Relaxed structures from a DFT study of interstitial H in amorphous In-Ga-Zn oxide (In:Ga:Zn = 2:1:3)

They can include metastable forms and reference structures, such as a clean host or a free molecule. Learned potentials proposed many of the starting structures, and made any amorphous part.

A periodic cell (Ga12HIn24O90Zn36, charge +1), relaxed in HSE06:
163
Lattice="12.5641 0 0 0 12.5641 0 0 0 12.5641" pbc="T T T"
In 9.723 1.585 0.057
Zn 5.483 7.026 0.159
O 8.573 10.215 0.161
O 2.733 2.004 0.272
Zn 3.93 9.759 0.309
In 8.451 5.14 0.445
O 6.378 5.287 0.352
O 0.907 6.944 0.448
O 3.603 4.774 0.531
O 10.534 5.659 0.582
In 0.3 8.892 0.744
O 3.876 11.854 0.776
O 0.617 0.335 0.858
Ga 0.877 2.163 0.892
O 5.715 2.182 0.86
Zn 2.659 6.375 0.896
O 3.912 7.907 0.956
O 11.485 2.522 1.12
O 8.659 3.18 1.12
Zn 1.915 11.574 1.159
O 6.954 8.044 1.254
Ga 11.549 12.312 1.428
O 11.655 10.449 1.646
In 5.218 4.1 1.653
Zn 6.26 9.775 1.665
O 9.76 0.232 1.791
O 6.853 11.66 1.76
Zn 8.742 11.137 1.935
Zn 6.464 0.977 2.099
Ga 10.571 6.208 2.328
O 11.394 7.873 2.37
O 8.809 5.847 2.543
O 1.569 8.794 2.709
Zn 4.182 11.865 2.707
O 1.128 2.707 2.796
Zn 11.734 3.407 2.823
O 4.674 9.906 2.762
O 2.419 6.087 2.9
Ga 8.356 3.341 2.95
In 7.132 6.889 3.042
O 5.157 6.379 3.062
In 3.714 7.906 3.078
Ga 10.914 9.507 3.09
O 2.244 11.799 3.097
O 6.774 4.243 3.17
O 11.877 5.309 3.247
In 0.623 6.974 3.261
O 11.863 0.289 3.426
O 7.81 1.585 3.371
Zn 2.266 4.218 3.382
O 9.152 9.872 3.367
Zn 9.97 1.134 3.542
O 4.136 3.54 3.537
O 5.261 0.54 3.745
O 10.031 3.119 3.869
In 1.176 0.834 4.12
In 1.62 10.097 4.327
Zn 5.382 4.918 4.411
O 11.919 10.013 4.549
Ga 4.566 2.049 4.57
In 7.337 0.056 4.694
Zn 4.998 10.12 4.684
O 7.068 7.934 4.834
O 6.849 10.614 4.865
O 3.393 8.911 4.97
Ga 8.368 9.283 5.021
O 9.421 12.532 4.998
O 9.845 7.917 5.125
Zn 11.261 11.813 5.064
O 2.899 1.575 5.283
O 0.315 7.438 5.254
O 1.63 4.902 5.374
O 1.335 11.659 5.604
Zn 10.874 3.288 5.745
O 7.924 5.349 5.691
O 0.032 2.278 5.782
O 5.897 2.506 5.785
Zn 11.494 8.638 5.936
Ga 0.147 5.815 6.029
Zn 1.765 3.043 6.118
O 5.023 5.695 6.061
Ga 9.392 6.405 6.061
O 10.926 5.303 6.319
In 7.662 3.489 6.398
O 4.48 11.076 6.412
Zn 3.21 5.557 6.534
Zn 3.044 12.487 6.611
In 6.508 6.958 6.737
O 7.35 0.122 6.783
O 8.526 10.005 6.768
O 9.468 2.563 6.855
O 11.353 12.322 6.946
Zn 9.435 0.429 6.997
In 6.579 10.743 7.14
In 3.721 9.229 7.199
O 1.659 9.314 7.365
Zn 12.433 1.34 7.529
Zn 6.123 1.358 7.47
O 2.792 3.875 7.537
O 8.518 7.266 7.493
In 0.345 11.018 7.549
O 5.74 8.776 7.598
O 11.461 9.349 7.702
O 0.468 6.224 7.845
O 1.603 0.228 7.879
O 3.217 7.073 7.906
O 4.405 0.814 8.049
Ga 1.47 7.708 8.241
O 7.141 2.809 8.332
In 9.402 9.182 8.436
O 12.137 3.7 8.611
In 3.782 2.562 8.814
In 11.152 5.558 8.821
O 6.273 5.98 8.766
Zn 1.373 4.369 8.864
O 9.329 0.735 8.997
O 9.181 4.83 8.955
In 9.293 2.772 9.13
O 6.427 11.267 9.248
O 3.834 10.05 9.314
Zn 6.413 4.168 9.43
O 10.394 7.513 9.444
O 12.192 1.089 9.487
In 8.189 6.62 9.53
Zn 4.565 12.051 9.547
In 4.2 6.143 9.598
O 0.205 10.834 9.696
Zn 1.474 0.624 9.776
Zn 11.86 9.014 9.79
Zn 8.144 12.04 9.813
O 2.084 2.54 9.923
O 9.703 10.745 9.87
O 4.546 4.056 10.007
O 1.172 8.195 9.989
O 7.738 8.653 9.989
In 5.734 9.249 9.983
Zn 11.01 12.269 9.986
O 2.28 5.448 10.278
Zn 12.217 2.77 10.373
In 2.042 10.195 10.411
O 2.825 12.198 10.713
O 11.818 5.625 10.801
O 4.987 1.124 10.896
O 4.957 7.51 10.88
O 10.273 2.901 11.057
Zn 0.917 6.551 11.128
O 7.085 3.542 11.187
Zn 10.617 7.023 11.545
In 2.747 3.728 11.559
O 8.609 6.679 11.607
O 7.778 0.613 11.666
Ga 6.427 1.888 11.749
H 6.629 4.212 11.795
O 11.381 8.846 11.776
Zn 10.252 10.472 11.827
O 0.668 3.425 12.035
O 5.701 10.07 12.012
O 10.821 12.36 12.037
Ga 3.645 0.624 12.1
Zn 7.968 8.501 12.075
Zn 11.477 4.225 12.32
Zn 7.029 11.468 12.312
O 1.932 9.994 12.505

A periodic cell (Ga12HIn24O90Zn36, charge +1), relaxed in r2SCAN:
163
Lattice="12.5641 0 0 0 12.5641 0 0 0 12.5641" pbc="T T T"
In 9.719 1.55 0.095
O 8.58 10.24 0.123
Zn 5.65 7.277 0.245
O 2.764 2.092 0.287
O 3.789 4.912 0.327
O 0.881 6.916 0.416
O 10.3 5.596 0.52
Zn 4.097 9.827 0.495
O 6.459 5.505 0.691
In 0.297 8.899 0.718
O 0.656 0.328 0.84
O 5.754 2.259 0.826
Zn 2.66 6.503 0.847
O 3.942 11.946 0.766
Ga 0.875 2.162 0.894
O 3.958 7.916 0.986
O 11.501 2.512 1.133
Zn 1.973 11.576 1.141
O 8.628 3.135 1.163
O 7.034 8.196 1.452
Ga 11.595 12.304 1.466
O 11.647 10.43 1.649
O 9.801 0.239 1.821
In 5.31 4.117 1.778
Zn 8.839 11.143 1.852
O 6.935 11.739 1.874
Zn 6.624 1.129 2.08
Ga 10.522 6.099 2.27
O 11.329 7.803 2.305
Zn 6.571 9.828 2.41
O 1.559 8.757 2.676
O 4.631 9.946 2.708
Zn 4.224 11.948 2.688
O 1.154 2.672 2.804
O 2.417 6.024 2.793
Zn 11.781 3.33 2.877
In 7.155 6.631 2.935
Ga 8.494 3.554 3.002
O 8.939 5.572 2.958
O 11.941 5.248 3.086
O 5.116 6.273 3.085
In 3.746 7.853 3.115
Ga 10.893 9.433 3.069
O 2.277 11.793 3.082
In 0.602 6.933 3.179
O 6.776 4.218 3.323
O 9.135 9.853 3.31
O 11.875 0.27 3.431
O 7.881 1.699 3.444
Zn 2.221 4.21 3.44
O 4.098 3.529 3.503
Zn 9.954 1.154 3.575
O 5.307 0.592 3.711
O 10.134 3.099 3.934
In 1.185 0.817 4.139
In 1.585 10.081 4.291
Zn 5.349 4.862 4.519
O 11.902 9.988 4.521
O 6.798 10.506 4.545
In 7.372 12.534 4.55
Ga 4.545 2.046 4.556
O 7.089 7.83 4.724
Zn 4.859 10.212 4.669
Ga 8.35 9.198 4.948
O 3.365 8.899 4.96
O 9.428 12.492 5
O 9.867 7.912 5.083
Zn 11.249 11.784 5.073
O 0.302 7.4 5.194
O 2.895 1.559 5.295
O 1.624 4.866 5.381
O 1.328 11.643 5.599
O 0.053 2.271 5.816
O 5.754 2.625 5.821
Zn 10.869 3.245 5.821
O 7.873 5.34 5.761
Zn 11.511 8.612 5.92
Ga 0.13 5.797 6.013
O 4.934 5.806 6.046
Ga 9.376 6.385 5.988
Zn 1.792 3.01 6.192
O 10.907 5.285 6.312
In 7.622 3.444 6.39
O 4.469 11.087 6.39
Zn 3.16 5.57 6.551
Zn 3.017 12.498 6.635
O 7.28 0.109 6.652
In 6.512 6.969 6.676
O 8.449 10.008 6.661
O 9.418 2.54 6.89
Zn 9.39 0.464 7.004
O 11.313 12.337 6.962
In 6.543 10.752 7.138
In 3.689 9.209 7.188
O 1.612 9.297 7.321
Zn 6.057 1.33 7.375
O 8.537 7.303 7.436
Zn 12.399 1.356 7.563
O 2.87 3.874 7.56
O 5.726 8.78 7.571
In 0.319 11.016 7.558
O 11.431 9.351 7.669
O 0.45 6.216 7.829
O 1.565 0.208 7.891
O 3.181 7.094 7.917
O 4.361 0.786 8.035
Ga 1.422 7.716 8.243
O 6.965 2.812 8.32
In 9.376 9.216 8.374
O 12.16 3.691 8.591
O 6.241 5.986 8.723
Zn 1.391 4.33 8.826
In 11.113 5.53 8.8
In 3.933 2.583 8.876
O 9.234 0.744 9.027
O 9.131 4.832 8.986
O 6.395 11.299 9.225
In 9.028 2.771 9.315
O 3.804 10.037 9.286
O 10.383 7.516 9.437
O 12.187 1.093 9.523
Zn 6.444 4.233 9.532
In 8.159 6.679 9.466
Zn 4.549 12.049 9.541
In 4.201 6.18 9.574
O 0.195 10.809 9.72
Zn 1.479 0.632 9.781
Zn 11.825 9.004 9.792
O 9.703 10.764 9.84
O 2.124 2.521 9.853
O 7.746 8.719 9.927
Zn 8.1 12.02 9.907
O 1.146 8.188 10.001
In 5.72 9.253 9.971
Zn 10.975 12.288 9.971
O 4.577 4.115 10.145
O 2.258 5.455 10.258
Zn 12.118 2.798 10.36
In 2.054 10.199 10.459
O 2.86 12.234 10.726
O 4.989 1.272 10.843
O 11.754 5.599 10.816
O 5.032 7.462 10.932
O 7.438 3.422 11.02
O 10.252 2.926 11.123
Zn 0.849 6.531 11.088
In 2.675 3.712 11.483
Zn 10.524 7.004 11.538
O 8.475 6.698 11.561
O 7.731 0.553 11.735
Ga 6.492 1.966 11.703
O 11.342 8.814 11.775
Zn 10.266 10.473 11.794
O 5.679 10.072 11.936
O 0.646 3.436 12.029
O 10.833 12.349 12.04
Ga 3.692 0.708 12.087
Zn 7.962 8.528 12.123
H 4.507 5.235 12.317
Zn 11.454 4.231 12.385
Zn 6.926 11.42 12.44
In 8.298 4.808 12.514
O 1.988 9.983 12.549

A periodic cell (Ga12HIn24O90Zn36, charge +1), relaxed in HSE06:
163
Lattice="12.5641 0 0 0 12.5641 0 0 0 12.5641" pbc="T T T"
In 9.733 1.557 0.097
O 8.59 10.229 0.129
O 2.754 2.082 0.267
O 3.772 4.886 0.341
Zn 5.627 7.259 0.264
O 0.893 6.938 0.416
O 10.28 5.591 0.512
Zn 4.096 9.826 0.487
O 6.416 5.468 0.643
In 0.3 8.904 0.713
O 0.647 0.333 0.846
O 5.771 2.248 0.831
O 3.932 11.945 0.758
Ga 0.869 2.164 0.889
Zn 2.661 6.493 0.872
O 3.946 7.921 1.001
O 11.501 2.514 1.126
Zn 1.968 11.583 1.131
O 8.631 3.142 1.151
O 7.029 8.177 1.46
Ga 11.596 12.304 1.474
O 11.651 10.43 1.648
O 9.809 0.243 1.816
In 5.325 4.091 1.77
Zn 8.85 11.141 1.855
O 6.944 11.722 1.873
Zn 6.628 1.106 2.088
Ga 10.517 6.101 2.252
O 11.324 7.803 2.308
Zn 6.57 9.821 2.417
O 1.545 8.761 2.683
O 4.636 9.948 2.724
Zn 4.22 11.942 2.679
O 1.158 2.672 2.799
O 2.41 6.043 2.815
Zn 11.782 3.338 2.866
O 8.927 5.586 2.928
Ga 8.491 3.555 2.987
In 7.161 6.65 2.964
O 11.943 5.258 3.05
O 5.128 6.312 3.092
In 3.738 7.867 3.118
Ga 10.899 9.433 3.066
O 2.273 11.794 3.077
In 0.592 6.94 3.184
O 6.779 4.23 3.305
O 9.144 9.85 3.319
O 11.881 0.276 3.434
O 7.876 1.694 3.446
Zn 2.225 4.216 3.436
O 4.11 3.533 3.496
Zn 9.944 1.157 3.573
O 5.303 0.589 3.71
O 10.129 3.106 3.916
In 1.192 0.809 4.123
In 1.587 10.089 4.281
Zn 5.34 4.886 4.496
O 11.905 9.986 4.515
Ga 4.553 2.049 4.551
O 6.811 10.516 4.556
In 7.373 12.541 4.567
O 7.097 7.835 4.741
Zn 4.877 10.195 4.686
O 3.358 8.906 4.956
Ga 8.357 9.202 4.961
O 9.425 12.497 4.999
O 9.86 7.914 5.107
Zn 11.251 11.785 5.066
O 0.293 7.391 5.19
O 2.895 1.564 5.275
O 1.623 4.873 5.388
O 1.326 11.641 5.583
O 0.041 2.277 5.825
O 5.776 2.611 5.806
Zn 10.856 3.259 5.814
O 7.881 5.339 5.766
Zn 11.514 8.616 5.916
Ga 0.133 5.802 6.027
Ga 9.375 6.388 6.007
O 4.955 5.785 6.059
Zn 1.783 3.015 6.173
O 10.91 5.293 6.309
In 7.616 3.458 6.398
O 4.473 11.077 6.403
Zn 3.175 5.565 6.566
Zn 3.02 12.498 6.621
O 7.27 0.092 6.656
In 6.513 6.967 6.686
O 8.441 9.993 6.681
O 9.402 2.547 6.872
Zn 9.394 0.476 6.999
O 11.316 12.309 6.96
In 6.544 10.742 7.148
In 3.692 9.213 7.198
O 1.626 9.293 7.328
Zn 6.067 1.335 7.375
O 8.526 7.294 7.447
Zn 12.408 1.318 7.539
O 2.852 3.868 7.559
O 5.717 8.776 7.552
In 0.324 11.001 7.558
O 11.433 9.347 7.675
O 0.446 6.233 7.834
O 1.572 0.183 7.878
O 3.19 7.086 7.934
O 4.367 0.809 8.039
Ga 1.437 7.716 8.249
O 6.975 2.824 8.313
In 9.379 9.21 8.38
O 12.163 3.728 8.612
O 6.245 5.989 8.743
Zn 1.393 4.353 8.834
In 11.115 5.54 8.824
In 3.904 2.589 8.866
O 9.228 0.766 9.023
O 9.141 4.836 9.005
O 6.395 11.29 9.22
In 9.02 2.783 9.324
O 3.811 10.025 9.296
O 10.374 7.518 9.435
O 12.19 1.09 9.499
Zn 6.432 4.223 9.536
In 8.157 6.681 9.47
Zn 4.557 12.057 9.537
In 4.208 6.182 9.593
O 0.223 10.808 9.709
Zn 1.48 0.621 9.763
Zn 11.835 9.011 9.793
O 9.705 10.766 9.83
O 2.121 2.517 9.859
O 7.737 8.714 9.918
Zn 8.103 12.028 9.899
O 1.153 8.193 9.998
In 5.721 9.252 9.98
Zn 10.957 12.313 9.97
O 4.562 4.108 10.122
Zn 12.122 2.789 10.346
O 2.271 5.455 10.276
In 2.062 10.197 10.455
O 2.864 12.229 10.717
O 11.758 5.621 10.825
O 4.998 1.261 10.857
O 5.026 7.469 10.933
O 7.438 3.415 11.022
O 10.257 2.91 11.115
Zn 0.858 6.542 11.093
In 2.664 3.706 11.483
Zn 10.516 7.011 11.538
O 8.464 6.696 11.559
O 7.734 0.546 11.731
Ga 6.5 1.955 11.707
O 11.35 8.82 11.775
Zn 10.263 10.479 11.786
O 5.688 10.062 11.938
O 0.644 3.433 12.027
O 10.826 12.358 12.035
Ga 3.689 0.703 12.076
Zn 7.948 8.526 12.131
Zn 11.443 4.232 12.367
H 4.503 5.204 12.352
Zn 6.941 11.409 12.448
In 8.278 4.814 12.517
O 1.98 9.987 12.538

A periodic cell (Ga12HIn24O90Zn36, charge +1), relaxed in r2SCAN:
163
Lattice="12.5641 0 0 0 12.5641 0 0 0 12.5641" pbc="T T T"
O 1.966 9.981 0.011
In 9.733 1.55 0.095
O 2.726 1.986 0.222
Zn 5.58 7.151 0.19
O 8.567 10.21 0.154
O 0.894 6.92 0.432
Zn 4.054 9.789 0.375
O 10.312 5.589 0.532
O 6.497 5.505 0.701
O 0.627 0.269 0.82
Ga 0.855 2.1 0.813
O 5.748 2.204 0.801
O 3.425 4.649 0.788
In 0.281 8.875 0.752
O 3.945 11.877 0.795
Zn 2.666 6.424 0.853
O 3.93 7.905 0.926
O 11.494 2.492 1.11
O 8.619 3.12 1.159
Zn 1.967 11.561 1.185
O 6.974 8.169 1.44
Ga 11.579 12.281 1.488
In 5.301 4.111 1.67
O 11.64 10.412 1.689
O 9.789 0.219 1.835
Zn 8.825 11.122 1.881
O 6.911 11.696 1.909
Zn 6.594 1.107 2.096
Ga 10.523 6.086 2.284
O 11.344 7.789 2.351
Zn 6.514 9.792 2.382
O 1.18 2.653 2.686
Zn 2.431 4.137 2.716
Zn 4.212 11.866 2.743
O 1.565 8.748 2.751
Zn 11.806 3.314 2.854
O 2.398 6.062 2.901
In 7.124 6.598 2.926
O 4.598 9.877 2.857
Ga 8.468 3.562 2.997
O 8.933 5.576 2.963
In 3.706 7.856 3.043
O 11.935 5.226 3.092
O 5.087 6.301 3.126
Ga 10.867 9.415 3.099
O 2.261 11.776 3.116
O 6.749 4.246 3.288
In 0.583 6.903 3.286
O 9.104 9.819 3.324
O 11.888 0.308 3.438
O 7.855 1.699 3.447
O 4.14 3.482 3.45
Zn 9.928 1.169 3.57
O 5.301 0.551 3.713
O 10.132 3.104 3.912
In 1.2 0.854 4.143
In 1.527 10.071 4.336
Ga 4.556 2.03 4.524
Zn 5.261 4.852 4.496
O 11.864 10.013 4.546
In 7.36 12.51 4.544
O 6.789 10.481 4.635
O 7.049 7.808 4.746
Zn 4.884 9.985 4.777
Ga 8.326 9.172 4.972
O 9.418 12.494 4.99
O 9.849 7.903 5.103
O 3.366 8.523 5.123
Zn 11.246 11.823 5.064
O 2.897 1.605 5.285
O 0.281 7.478 5.274
O 1.695 5.135 5.601
O 1.35 11.643 5.622
O 0.142 2.396 5.779
O 5.763 2.617 5.79
Zn 10.898 3.281 5.788
O 7.848 5.332 5.78
Zn 3.088 6.544 5.928
Zn 1.9 3.241 5.987
Ga 9.353 6.383 6.023
Zn 11.447 8.661 5.967
O 4.807 5.695 6.122
Ga 0.117 5.886 6.152
In 7.628 3.419 6.375
O 10.902 5.311 6.353
O 4.435 11.045 6.365
O 7.285 0.115 6.646
Zn 3.011 12.537 6.632
In 6.457 6.915 6.672
O 8.482 10.006 6.675
O 9.445 2.564 6.873
O 11.353 12.442 6.926
Zn 9.408 0.492 6.995
H 3.757 4.416 7.109
In 6.569 10.746 7.113
Zn 6.037 1.328 7.331
In 3.683 9.29 7.335
O 8.498 7.304 7.446
O 1.6 9.377 7.391
Zn 12.47 1.46 7.535
O 3.136 3.789 7.553
O 5.734 8.779 7.584
In 0.291 11.082 7.588
O 11.411 9.411 7.705
O 1.572 0.248 7.9
O 0.385 6.334 7.948
O 3.164 7.192 7.934
O 4.375 0.742 8.039
O 6.938 2.811 8.316
Ga 1.412 7.791 8.313
In 9.36 9.222 8.407
O 12.282 3.733 8.559
O 6.237 5.975 8.714
Zn 1.519 4.342 8.823
In 11.127 5.524 8.838
O 9.24 0.751 9.011
O 9.143 4.827 8.998
In 4.074 2.482 9.059
O 6.419 11.282 9.204
In 9.024 2.767 9.321
O 3.808 10.06 9.366
O 12.199 1.138 9.51
In 8.165 6.681 9.468
O 10.374 7.521 9.453
Zn 4.562 12 9.535
Zn 6.464 4.244 9.551
In 4.208 6.182 9.559
O 0.149 10.851 9.749
Zn 1.504 0.726 9.78
O 2.188 2.608 9.848
Zn 11.799 9.028 9.82
O 9.711 10.783 9.855
Zn 8.115 12.022 9.895
O 7.774 8.715 9.956
In 5.762 9.255 9.972
Zn 11.014 12.307 9.998
O 1.138 8.246 10.072
O 4.617 4.127 10.224
Zn 12.14 2.848 10.34
O 2.295 5.48 10.269
In 2.004 10.253 10.49
O 2.852 12.251 10.711
O 5.01 1.239 10.834
O 11.772 5.606 10.841
O 5.046 7.482 10.892
O 7.459 3.396 11.015
O 10.263 2.936 11.113
Zn 0.87 6.544 11.104
In 2.748 3.762 11.579
O 8.481 6.678 11.564
Zn 10.526 7.006 11.551
O 7.747 0.526 11.732
Ga 6.521 1.94 11.703
O 11.324 8.818 11.805
Zn 10.235 10.471 11.801
O 5.664 10.112 11.913
O 0.658 3.422 11.997
O 10.816 12.343 12.048
Ga 3.715 0.639 12.104
Zn 7.944 8.483 12.185
Zn 11.482 4.233 12.396
In 8.325 4.792 12.509
Zn 6.944 11.407 12.455

A periodic cell (Ga12HIn24O90Zn36, charge +1), relaxed in HSE06:
163
Lattice="12.5641 0 0 0 12.5641 0 0 0 12.5641" pbc="T T T"
In 9.742 1.554 0.087
O 8.565 10.209 0.147
O 2.716 1.979 0.213
Zn 5.559 7.156 0.223
O 0.907 6.955 0.436
Zn 4.045 9.783 0.377
O 10.295 5.587 0.521
O 6.479 5.5 0.697
In 0.281 8.891 0.719
O 0.592 0.292 0.778
Ga 0.84 2.114 0.803
O 5.758 2.224 0.807
O 3.42 4.646 0.799
O 3.946 11.888 0.788
Zn 2.666 6.433 0.885
O 3.922 7.915 0.977
O 11.486 2.503 1.096
O 8.628 3.124 1.141
Zn 1.969 11.624 1.106
O 6.955 8.175 1.466
Ga 11.58 12.283 1.492
In 5.302 4.116 1.679
O 11.691 10.415 1.709
O 9.799 0.213 1.821
Zn 8.803 11.132 1.87
O 6.895 11.686 1.889
Zn 6.567 1.086 2.096
Ga 10.511 6.093 2.266
O 11.337 7.793 2.338
Zn 6.491 9.801 2.429
O 1.168 2.67 2.675
Zn 2.446 4.143 2.705
Zn 11.787 3.34 2.828
O 1.576 8.76 2.788
Zn 4.187 11.848 2.754
O 8.913 5.587 2.924
O 2.377 6.076 2.915
In 7.116 6.608 2.942
O 4.566 9.879 2.909
Ga 8.46 3.55 2.977
O 11.928 5.247 3.062
O 5.09 6.288 3.128
In 3.702 7.846 3.093
Ga 10.838 9.408 3.07
O 2.217 11.873 3.052
O 6.755 4.236 3.28
In 0.569 6.918 3.286
O 9.089 9.814 3.305
O 11.893 0.308 3.439
O 7.848 1.677 3.427
O 4.146 3.481 3.456
Zn 9.902 1.167 3.555
O 5.288 0.545 3.711
O 10.122 3.104 3.893
In 1.18 0.926 4.141
In 1.376 10.235 4.157
Ga 4.563 2.028 4.523
Zn 5.28 4.849 4.499
O 11.807 10.025 4.524
O 6.807 10.482 4.6
In 7.338 12.521 4.565
O 7.034 7.811 4.758
Zn 4.944 9.864 4.828
Ga 8.319 9.171 4.971
O 9.394 12.514 4.994
O 9.829 7.905 5.107
Zn 11.214 11.84 5.061
O 3.568 8.359 5.201
O 2.901 1.608 5.279
O 0.248 7.459 5.256
O 1.336 11.653 5.581
O 1.711 5.137 5.656
O 0.148 2.392 5.777
O 5.804 2.579 5.771
Zn 10.885 3.299 5.776
O 7.863 5.332 5.784
Zn 1.911 3.241 6.012
Ga 9.361 6.383 6.034
Zn 3.161 6.492 5.979
Zn 11.445 8.658 5.951
O 4.871 5.613 6.177
Ga 0.128 5.895 6.17
O 10.912 5.314 6.342
In 7.622 3.44 6.394
O 4.45 11.01 6.375
Zn 3.03 12.511 6.609
O 7.268 0.088 6.654
In 6.466 6.909 6.691
O 8.455 9.987 6.681
O 9.432 2.575 6.854
O 11.353 12.41 6.926
Zn 9.405 0.512 6.995
H 3.792 4.376 7.14
In 6.561 10.735 7.142
Zn 6.048 1.331 7.338
In 3.694 9.256 7.332
O 1.623 9.363 7.408
Zn 12.488 1.402 7.5
O 8.5 7.292 7.453
O 3.157 3.763 7.574
O 5.741 8.767 7.598
In 0.301 11.049 7.572
O 11.404 9.411 7.691
O 1.587 0.198 7.875
O 0.361 6.376 7.952
O 3.179 7.167 7.983
O 4.385 0.749 8.05
O 6.945 2.824 8.316
Ga 1.434 7.785 8.331
In 9.357 9.22 8.4
O 12.308 3.778 8.577
Zn 1.551 4.337 8.849
O 6.255 5.988 8.754
In 11.142 5.538 8.859
O 9.232 0.781 9.008
O 9.167 4.836 9.016
In 4.077 2.466 9.088
O 6.42 11.274 9.212
In 9.023 2.786 9.334
O 3.813 10.04 9.365
O 12.217 1.133 9.472
In 8.179 6.689 9.476
O 10.369 7.531 9.451
Zn 4.56 11.98 9.522
Zn 6.462 4.244 9.562
In 4.224 6.178 9.595
Zn 1.518 0.707 9.748
O 0.172 10.847 9.728
Zn 11.803 9.033 9.812
O 9.711 10.791 9.824
O 2.199 2.594 9.866
O 7.771 8.714 9.94
Zn 8.118 12.04 9.889
In 5.765 9.241 9.979
Zn 11.013 12.325 9.984
O 1.14 8.25 10.079
O 4.613 4.122 10.224
Zn 12.157 2.834 10.316
O 2.312 5.475 10.3
In 2.014 10.246 10.47
O 2.865 12.244 10.705
O 5.019 1.257 10.846
O 11.773 5.632 10.852
O 5.036 7.487 10.916
O 7.47 3.405 11.025
O 10.283 2.914 11.095
Zn 0.879 6.548 11.113
Zn 10.518 7.019 11.549
In 2.742 3.757 11.594
O 8.471 6.688 11.57
O 7.739 0.529 11.73
Ga 6.532 1.952 11.716
O 11.319 8.836 11.802
Zn 10.21 10.482 11.768
O 5.652 10.102 11.906
O 0.656 3.426 11.989
O 10.795 12.35 12.026
Ga 3.724 0.648 12.091
Zn 7.927 8.481 12.214
Zn 11.46 4.231 12.364
In 8.307 4.812 12.528
Zn 6.93 11.398 12.452
O 1.96 9.996 12.555

A periodic cell (Ga12HIn24O90Zn36, charge -1), relaxed in r2SCAN:
163
Lattice="12.5641 0 0 0 12.5641 0 0 0 12.5641" pbc="T T T"
In 9.74 1.553 0.08
O 8.566 10.215 0.111
Zn 5.538 7.033 0.237
O 2.755 2.008 0.298
Zn 3.995 9.732 0.392
O 3.696 4.826 0.549
O 10.338 5.614 0.54
O 0.914 6.904 0.487
In 0.294 8.881 0.741
O 3.891 11.857 0.717
O 0.622 0.328 0.838
O 5.772 2.262 0.829
O 6.584 5.473 0.776
Ga 0.895 2.161 0.9
Zn 2.692 6.386 0.947
O 3.953 7.891 1.046
O 11.523 2.52 1.143
Zn 1.932 11.573 1.107
O 8.679 3.126 1.151
O 7.029 8.11 1.312
Ga 11.583 12.291 1.49
O 11.645 10.425 1.655
O 6.858 11.682 1.729
O 9.793 0.211 1.796
In 5.263 4.147 1.771
Zn 6.371 9.786 1.87
Zn 8.744 11.154 1.879
Zn 6.552 1.042 2.078
Ga 10.523 6.094 2.3
O 11.304 7.81 2.329
Zn 4.164 11.873 2.634
O 1.499 8.796 2.667
O 4.663 9.913 2.748
O 1.166 2.68 2.829
Zn 11.781 3.327 2.899
In 7.179 6.634 2.883
Ga 8.449 3.511 2.987
O 8.94 5.558 2.969
O 2.436 6.081 2.953
O 5.157 6.231 3.021
O 11.955 5.253 3.103
Ga 10.881 9.449 3.082
O 2.223 11.804 3.057
In 0.597 6.96 3.2
In 3.81 7.815 3.224
O 7.894 1.63 3.341
O 9.139 9.916 3.324
O 11.863 0.279 3.444
O 6.752 4.157 3.361
Zn 9.916 1.14 3.543
Zn 2.256 4.219 3.479
O 5.209 0.569 3.561
O 4.116 3.54 3.646
O 10.116 3.091 3.923
In 1.177 0.835 4.163
In 1.568 10.115 4.274
O 11.879 10.023 4.538
Ga 4.57 1.984 4.557
Zn 5.313 4.965 4.592
O 7.073 7.928 4.642
Zn 4.94 10.279 4.658
In 7.303 0.219 4.811
O 6.817 10.711 4.844
O 3.343 9.013 4.942
Ga 8.33 9.28 4.921
O 9.414 0.028 5.054
O 9.867 7.927 5.056
Zn 11.201 11.812 5.092
O 0.301 7.413 5.218
O 2.907 1.557 5.338
O 1.633 4.864 5.433
O 1.324 11.665 5.606
O 6.08 1.877 5.661
O 7.879 5.412 5.749
O 4.683 6.461 5.725
O 0.035 2.315 5.847
Zn 10.778 3.256 5.829
Zn 11.492 8.622 5.916
Ga 0.149 5.805 6.04
Ga 9.392 6.412 5.986
H 5.6 4.202 6.122
Zn 1.81 3.031 6.219
O 10.918 5.301 6.331
In 7.388 3.503 6.368
O 4.475 11.091 6.437
Zn 3.246 5.601 6.564
In 6.505 7.004 6.6
O 8.544 9.963 6.669
Zn 3.049 12.493 6.654
O 9.269 2.63 6.88
O 7.502 0.012 6.982
O 11.34 12.371 6.987
Zn 9.456 0.537 7.067
In 3.726 9.17 7.148
In 6.611 10.697 7.128
O 8.537 7.322 7.437
O 1.655 9.319 7.384
Zn 6.173 1.169 7.581
Zn 12.431 1.391 7.588
O 2.954 3.914 7.571
O 5.76 8.783 7.611
In 0.339 11.03 7.552
O 11.476 9.359 7.666
O 1.588 0.225 7.901
O 0.458 6.246 7.85
O 3.193 7.107 7.995
O 4.376 0.8 8.072
Ga 1.442 7.729 8.284
O 6.878 2.818 8.362
In 9.422 9.209 8.381
O 12.222 3.709 8.618
O 6.217 5.985 8.662
In 11.156 5.542 8.815
In 4.018 2.61 8.917
Zn 1.465 4.31 8.893
O 9.166 4.862 8.992
O 9.345 0.814 9.104
In 9.012 2.821 9.308
O 3.82 10.025 9.302
O 6.405 11.282 9.274
In 8.147 6.681 9.429
O 10.416 7.531 9.433
Zn 4.541 12.011 9.523
O 12.244 1.127 9.554
Zn 6.458 4.28 9.567
In 4.199 6.18 9.642
O 0.175 10.818 9.718
Zn 1.545 0.718 9.777
Zn 11.839 9.003 9.809
O 9.718 10.781 9.822
Zn 8.137 12.054 9.814
O 2.217 2.579 9.914
O 1.148 8.194 10.043
O 7.761 8.708 9.953
In 5.735 9.256 9.986
Zn 11.035 12.301 9.996
O 4.618 4.135 10.191
O 2.279 5.46 10.307
Zn 12.139 2.83 10.398
In 2.042 10.213 10.421
O 2.865 12.228 10.702
O 11.788 5.619 10.834
O 5.012 1.263 10.859
O 5.062 7.476 10.943
O 7.465 3.432 11.013
O 10.27 2.975 11.138
Zn 0.893 6.528 11.158
O 8.518 6.648 11.508
Zn 10.536 7.004 11.537
In 2.797 3.757 11.609
O 7.767 0.59 11.685
Ga 6.506 1.987 11.721
O 11.341 8.817 11.79
Zn 10.246 10.475 11.795
O 0.692 3.449 12.045
O 5.681 10.063 11.981
O 10.837 12.345 12.027
Ga 3.709 0.671 12.082
Zn 7.95 8.478 12.082
Zn 6.978 11.453 12.297
Zn 11.505 4.248 12.422
In 8.361 4.789 12.507
O 1.96 9.969 12.512
